Relaxed structures: I41/amd Sn(100) on Pnma Cr3C(010)

5 cells of Sn(100) on 4 of Cr3C(010), with [01-1] along [101]; the film is strained by +4.7% and −4.7% in the plane and +0.5% along its normal. The learned potential PET-MAD placed the film on the substrate, for up to three pairs of terminations. DFT then relaxed up to 6 Å on each side of the interface, with the rest of the substrate held and the rest of the film rigid, and the same atoms of each slab alone.

The interface (C32Cr96Sn40), relaxed in r2SCAN+rVV10:
168
Lattice="4.4699 5.187 0 -8.9398 10.374 0 0 0 35.84" pbc="T T F"
Cr -1.589 2.507 6.689
C 0.187 3.287 6.714
Cr -0.649 5.1 6.686
Cr 3.821 5.1 6.686
C -2.425 5.879 6.715
C 2.045 5.879 6.715
Cr -6.059 7.694 6.689
Cr -1.589 7.694 6.689
C -4.283 8.474 6.714
C 0.187 8.474 6.714
Cr -5.119 10.287 6.686
Cr -0.649 10.287 6.686
C -6.895 11.066 6.715
C -2.425 11.066 6.715
Cr -6.058 12.881 6.689
C -4.283 13.661 6.714
Cr 0.685 1.655 7.704
Cr -2.922 4.248 7.703
Cr 1.547 4.248 7.703
Cr -3.785 6.843 7.704
Cr 0.685 6.843 7.704
Cr -7.392 9.435 7.703
Cr -2.922 9.435 7.703
Cr -3.785 12.03 7.704
Cr -0.711 3.505 8.585
Cr -1.522 6.096 8.582
Cr 2.948 6.096 8.582
Cr -5.18 8.692 8.585
Cr -0.71 8.692 8.585
Cr -5.992 11.283 8.582
Cr -1.522 11.283 8.582
Cr -5.18 13.879 8.585
C -0.291 1.926 9.818
Cr 1.528 2.753 9.781
C -1.941 4.521 9.82
C 2.529 4.521 9.82
Cr -3.762 5.345 9.782
Cr 0.708 5.345 9.782
C -4.761 7.113 9.818
C -0.291 7.113 9.818
Cr -2.942 7.94 9.781
Cr 1.527 7.94 9.781
C -6.411 9.708 9.82
C -1.941 9.708 9.82
Cr -8.232 10.532 9.782
Cr -3.762 10.532 9.782
C -4.761 12.3 9.818
Cr -2.942 13.127 9.781
Cr -0.714 3.497 11.088
Cr -1.521 6.091 11.088
Cr 2.949 6.091 11.088
Cr -5.184 8.684 11.088
Cr -0.714 8.684 11.088
Cr -5.991 11.278 11.088
Cr -1.521 11.278 11.088
Cr -5.184 13.871 11.088
Cr 0.714 1.69 11.814
Cr -2.949 4.283 11.814
Cr 1.521 4.283 11.814
Cr -3.756 6.877 11.814
Cr 0.714 6.877 11.814
Cr -7.419 9.47 11.814
Cr -2.949 9.47 11.814
Cr -3.756 12.064 11.814
Cr -1.546 2.464 13.091
C 0.318 3.247 13.091
Cr -0.689 5.058 13.091
Cr 3.781 5.058 13.091
C -2.553 5.841 13.091
C 1.917 5.841 13.091
Cr -6.016 7.651 13.091
Cr -1.546 7.651 13.091
C -4.152 8.434 13.091
C 0.318 8.434 13.091
Cr -5.159 10.245 13.091
Cr -0.689 10.245 13.091
C -7.023 11.028 13.091
C -2.553 11.028 13.091
Cr -6.016 12.838 13.091
C -4.152 13.621 13.091
Cr -7.414 9.451 14.341
Cr -2.916 9.474 14.329
Cr -3.757 12.045 14.332
Cr 0.695 1.678 14.361
Cr -2.961 4.284 14.379
Cr 1.528 4.275 14.35
Cr -3.761 6.87 14.374
Cr 0.704 6.876 14.36
Cr -0.726 3.516 15.122
Cr -1.548 6.116 15.105
Cr 2.943 6.116 15.128
Cr -5.16 8.706 15.107
Cr -6.025 11.28 15.091
Cr -1.479 11.336 15.149
Cr -5.181 13.87 15.105
Cr -0.683 8.721 15.167
Cr 1.554 2.756 16.341
C -2.021 4.506 16.32
C -6.475 9.694 16.299
Cr -3.685 10.566 16.317
C -4.829 12.28 16.318
C -0.308 1.95 16.379
C 2.604 4.55 16.397
Cr 0.734 5.329 16.368
C -0.322 7.112 16.365
C -4.64 7.165 16.366
Cr 1.511 7.896 16.443
Cr -2.849 8.056 16.389
Cr -8.319 10.483 16.38
Cr -2.976 13.112 16.377
Cr -3.859 5.305 16.498
C -1.752 9.841 16.488
Cr -1.61 6.069 17.54
Cr -5.052 8.821 17.492
Cr -0.619 3.591 17.562
Cr -6.128 11.23 17.569
Cr -5.111 13.816 17.641
Cr 2.87 6.127 17.679
Cr -1.535 11.553 17.68
Cr -0.707 8.633 17.775
Cr 0.64 1.487 18.259
Cr -7.181 9.045 18.329
Cr -4.078 11.767 18.292
Cr -2.717 4.039 18.387
Cr 1.747 4.061 18.36
Cr 0.468 6.533 18.352
Cr -3.428 7.21 18.393
Cr -2.702 9.674 18.426
Sn -0.403 10.712 19.94
Sn -5.069 9.711 20.016
Sn -6.277 12.477 20.015
Sn -0.675 2.817 20.142
Sn -4.577 15.232 20.053
Sn -1.582 5.756 20.183
Sn -2.759 12.462 20.394
Sn 0.643 8.097 20.537
Sn 1.464 5.255 20.618
Sn -2.454 8.437 20.752
Sn -6.39 12.21 23.015
Sn -4.507 6.216 23.054
Sn -5.283 9.206 23.087
Sn -8.642 10.117 23.12
Sn -0.768 2.751 23.171
Sn -1.552 5.662 23.21
Sn -3.327 12.33 23.248
Sn 1.722 4.777 23.401
Sn 0.6 7.83 23.393
Sn -2.24 9.428 23.438
Sn -0.558 2.368 26.243
Sn -1.452 5.48 26.243
Sn 1.627 5.484 26.242
Sn -4.631 6.521 26.242
Sn -2.346 8.592 26.243
Sn 0.733 8.596 26.242
Sn -5.525 9.633 26.242
Sn -3.24 11.705 26.243
Sn -6.419 12.746 26.242
Sn -4.134 14.817 26.243
Sn -0.574 2.821 29.187
Sn 1.67 5.026 29.184
Sn -1.468 5.933 29.187
Sn -4.588 6.063 29.184
Sn 0.775 8.138 29.184
Sn -2.362 9.045 29.187
Sn -5.482 9.175 29.184
Sn -8.62 10.083 29.187
Sn -3.256 12.158 29.187
Sn -6.376 12.287 29.184

The strained slab of I41/amd Sn(100) alone (Sn40), relaxed in r2SCAN+rVV10:
40
Lattice="4.4699 5.187 0 -8.9398 10.374 0 0 0 22.4" pbc="T T F"
Sn -0.589 2.478 6.732
Sn 1.661 5.292 6.732
Sn -1.483 5.59 6.732
Sn -4.596 6.33 6.732
Sn 0.766 8.404 6.731
Sn -2.379 8.702 6.733
Sn -5.493 9.441 6.731
Sn -3.27 11.814 6.732
Sn -6.384 12.554 6.732
Sn -4.167 14.926 6.732
Sn -0.573 2.669 9.684
Sn 1.649 5.103 9.684
Sn -1.466 5.782 9.685
Sn -4.608 6.14 9.684
Sn 0.755 8.216 9.684
Sn -2.362 8.894 9.685
Sn -5.504 9.252 9.684
Sn -3.254 12.006 9.684
Sn -6.396 12.365 9.685
Sn -4.15 15.118 9.684
Sn -0.557 2.327 12.678
Sn -1.451 5.439 12.678
Sn 1.627 5.443 12.677
Sn -4.63 6.481 12.677
Sn -2.345 8.552 12.678
Sn 0.734 8.555 12.677
Sn -5.524 9.593 12.677
Sn -3.239 11.664 12.678
Sn -6.418 12.705 12.677
Sn -4.133 14.776 12.678
Sn -0.573 2.78 15.622
Sn 1.67 4.985 15.619
Sn -1.467 5.892 15.622
Sn -4.588 6.022 15.619
Sn 0.776 8.097 15.619
Sn -2.361 9.005 15.622
Sn -5.482 9.134 15.619
Sn -8.619 10.042 15.622
Sn -3.255 12.117 15.622
Sn -6.376 12.246 15.619

The interface (C32Cr96Sn40), relaxed in r2SCAN+rVV10:
168
Lattice="4.4699 5.187 0 -8.9398 10.374 0 0 0 35.84" pbc="T T F"
Cr 0.607 1.56 6.564
Cr -2.843 4.159 6.562
Cr 1.627 4.159 6.562
Cr -3.863 6.747 6.564
Cr 0.607 6.747 6.564
Cr -7.313 9.346 6.562
Cr -2.843 9.346 6.562
Cr -3.863 11.934 6.564
Cr -1.541 2.429 7.467
Cr -0.696 5.018 7.467
Cr 3.774 5.018 7.467
Cr -6.011 7.616 7.467
Cr -1.541 7.616 7.467
Cr -5.166 10.205 7.467
Cr -0.696 10.205 7.467
Cr -6.011 12.803 7.467
C 0.232 3.258 7.575
C -2.464 5.852 7.577
C 2.006 5.852 7.577
C -4.238 8.445 7.575
C 0.232 8.445 7.575
C -6.934 11.039 7.577
C -2.464 11.039 7.577
C -4.238 13.632 7.575
Cr 0.675 1.634 8.78
Cr -2.915 4.229 8.784
Cr 1.555 4.229 8.784
Cr -3.795 6.821 8.78
Cr 0.675 6.821 8.78
Cr -7.385 9.416 8.784
Cr -2.915 9.416 8.784
Cr -3.795 12.008 8.78
Cr -0.671 3.512 9.549
Cr -1.563 6.106 9.549
Cr 2.907 6.106 9.549
Cr -5.141 8.699 9.549
Cr -0.671 8.699 9.549
Cr -6.033 11.293 9.549
Cr -1.563 11.293 9.549
Cr -5.141 13.886 9.549
C -0.319 1.942 10.808
Cr 1.546 2.751 10.834
C -1.913 4.535 10.81
C 2.557 4.535 10.81
Cr -3.782 5.345 10.833
Cr 0.688 5.345 10.833
C -4.789 7.129 10.808
C -0.319 7.129 10.808
Cr -2.924 7.938 10.834
Cr 1.546 7.938 10.834
C -6.383 9.722 10.81
C -1.913 9.722 10.81
Cr -8.252 10.532 10.833
Cr -3.782 10.532 10.833
C -4.789 12.316 10.808
Cr -2.924 13.125 10.834
Cr -0.714 3.497 12.098
Cr -1.521 6.091 12.098
Cr 2.949 6.091 12.098
Cr -5.184 8.684 12.098
Cr -0.714 8.684 12.098
Cr -5.991 11.278 12.098
Cr -1.521 11.278 12.098
Cr -5.184 13.871 12.098
Cr 0.714 1.69 12.824
Cr -2.949 4.283 12.824
Cr 1.521 4.283 12.824
Cr -3.756 6.877 12.824
Cr 0.714 6.877 12.824
Cr -7.419 9.47 12.824
Cr -2.949 9.47 12.824
Cr -3.756 12.064 12.824
Cr -1.552 2.456 14.096
C 0.317 3.24 14.096
Cr -0.69 5.048 14.097
Cr 3.772 5.046 14.089
C -2.561 5.835 14.099
C 1.9 5.837 14.097
Cr -6.005 7.643 14.094
Cr -1.543 7.638 14.092
C -4.13 8.438 14.102
C 0.326 8.432 14.101
Cr -5.154 10.237 14.095
Cr -0.687 10.235 14.093
C -7.024 11.024 14.093
C -2.552 11.031 14.105
Cr -6.022 12.829 14.099
C -4.154 13.619 14.092
Cr 0.71 1.678 15.39
Cr -2.947 4.278 15.407
Cr 1.51 4.276 15.388
Cr -3.741 6.889 15.398
Cr 0.701 6.874 15.399
Cr -7.429 9.469 15.373
Cr -2.919 9.481 15.401
Cr -3.762 12.063 15.385
Cr -0.694 3.519 16.097
Cr -1.542 6.089 16.089
Cr 2.918 6.106 16.073
Cr -5.163 8.702 16.07
Cr -0.711 8.706 16.087
Cr -6.002 11.306 16.094
Cr -1.487 11.317 16.104
Cr -5.186 13.87 16.09
C -6.447 9.682 17.241
C -0.285 1.926 17.26
C 2.484 4.516 17.25
C -0.331 7.096 17.335
C -4.68 7.16 17.338
C -1.934 4.499 17.363
C -1.869 9.768 17.373
Cr -3.729 10.55 17.415
C -4.8 12.299 17.376
Cr -2.958 13.104 17.399
Cr 1.521 2.756 17.522
Cr 0.656 5.332 17.451
Cr -3.745 5.381 17.454
Cr 1.487 7.946 17.45
Cr -2.87 7.968 17.479
Cr -8.21 10.56 17.485
Cr 2.894 6.113 18.443
Cr -0.626 8.671 18.536
Cr -5.125 8.8 18.463
Cr -1.577 11.469 18.54
Cr -5.243 13.926 18.522
Cr -0.663 3.467 18.584
Cr -1.569 6.08 18.57
Cr -6.046 11.183 18.564
Sn -7.467 8.978 19.92
Sn 0.527 1.423 20.074
Sn 1.617 4.42 20.091
Sn -3.548 10.429 20.106
Sn -4.017 5.238 20.175
Sn 1.458 7.55 20.186
Sn -2.01 7.83 20.556
Sn -5.467 12.526 20.83
Sn -1.173 4.786 20.916
Sn -5.092 7.767 20.983
Sn -0.097 1.032 23.003
Sn 0.866 7.366 23.224
Sn -2.706 10.74 23.241
Sn 1.883 4.513 23.276
Sn -4.168 5.183 23.31
Sn -2.15 7.479 23.443
Sn -3.623 13.694 23.367
Sn -6.156 11.919 23.539
Sn -1.063 3.846 23.616
Sn -5.13 9.008 23.577
Sn -0.227 1.815 26.367
Sn 2.058 3.886 26.368
Sn -4.199 4.924 26.368
Sn -1.121 4.927 26.367
Sn 1.165 6.998 26.368
Sn -5.093 8.036 26.368
Sn -2.015 8.039 26.367
Sn -5.987 11.148 26.368
Sn -2.909 11.152 26.367
Sn -3.803 14.264 26.367
Sn -0.184 1.357 29.309
Sn 2.043 4.339 29.312
Sn -1.078 4.469 29.309
Sn -4.215 5.377 29.312
Sn 1.149 7.451 29.312
Sn -1.972 7.581 29.309
Sn -5.109 8.489 29.312
Sn -2.866 10.693 29.309
Sn -6.003 11.601 29.312
Sn -3.76 13.805 29.309
